Computed properties of CaAg3Zn2 (Cmmm)

This crystal was derived from CaAg3Ga2 (Cmmm; itself a constructed crystal) by replacing Ga by Zn.

We optimised the atoms and lattice with plane-wave r2SCAN in our DFT code, keeping the symmetry. For comparison we relaxed it with the hybrid HSE06 (our DFT code).

Computing times, on virtual CPUs of a shared AMD EPYC server
Method | k-points | One run
r2SCAN (our DFT code) | 8×8×8 | 59 s on 1 CPU
r2SCAN+D3(BJ)-ATM (our DFT code) | 8×8×8 | 39 s on 1 CPU
HSE06 (our DFT code) | 7×7×7 | 46 s on 6 CPUs
HSEsol+SOC (our DFT code) | 7×7×7 | 2.4 min on 16 CPUs
One run is the wall time to compute the 6-atom cell from scratch, at fixed geometry with those k-points, plus any analysis of its bands, orbitals and charges, which differs between methods.

The plasma energy is the unscreened one, from the bands' slopes on the Fermi surface, which was sampled on a fine grid of its own, and not on the k-mesh. It is not the plasmon's energy, which is shifted by transitions between bands. Among metals that have been measured, Drude fits to optical data mostly come within 10% of such values for simple and noble metals. They are up to about 40% lower for transition metals and their compounds, and lower still for strongly correlated ones. The mean over directions is a root mean square. The resistivity is only the part that phonons cause in a perfect, ordered crystal, by the Boltzmann equation with harmonic phonons and no thermal expansion. In tests, half of 74 compounds measured 1.1 to 2 times r2SCAN's value, or 1.2 to 2.1 times PBEsol's, in part from their defects. A quarter measured more, carbides often several times as much, and a few about a third less than was computed. The mean over directions is the inverse of the mean conductivity, and is near a polycrystal's value. HSE06 tends to make a metal's bands too wide and its moments too large, so a GGA is often nearer to measurement.

The crystal is orthorhombic (Cmmm). Its primitive cell in POSCAR format:
CaAg3Zn2
1.0
2.6299 -4.8083 0
2.6299 4.8083 0
0 0 4.5348
Ca Zn Ag
1 2 3
Direct
0 0 0
0 0.5 0.5
0.5 0 0.5
0.5 0.5 0.5
0.6797 0.3203 0
0.3203 0.6797 0

Property | r2SCAN | HSE06
Formation energy (eV/atom) | −0.219 | −0.215
Volume per atom (Å³) | 19.12 | 19.85
Resistivity from phonons at 300 K (mean over directions), in μΩ cm | 10.8 | n/a
Drude plasma energy (mean over directions), in eV | 7.07 | n/a

It has no band gap in r2SCAN. It has none in HSE06 or HSEsol+SOC either. VdW-DF2 in the program VASP disagrees on the volume per atom, giving 21.88 Å³.

At 0 K, r2SCAN finds no imaginary vibration in a supercell of 72 atoms.